Relaxed surfaces of Ta2TiBi (P4/nmm)

Miller indices refer to the conventional cell with roughly a = 3.3 Å, c = 14.6 Å. A slab's termination, or an adsorbate's site, needn't be the most stable one. Unless it was free, the lattice is the bulk crystal's, which may come from another functional.

A (001) slab (2 Bi, 4 Ta and 2 Ti atoms), relaxed in r2SCAN:
8
Lattice="3.3948 0 0 0 3.3948 0 0 0 26.181" pbc="T T F"
Bi 2.546 2.546 7.461
Ti 0.849 0.849 9.242
Ta 2.546 2.546 10.703
Ta 0.849 0.849 12.279
Ta 2.546 2.546 13.902
Ta 0.849 0.849 15.478
Ti 2.546 2.546 16.939
Bi 0.849 0.849 18.72
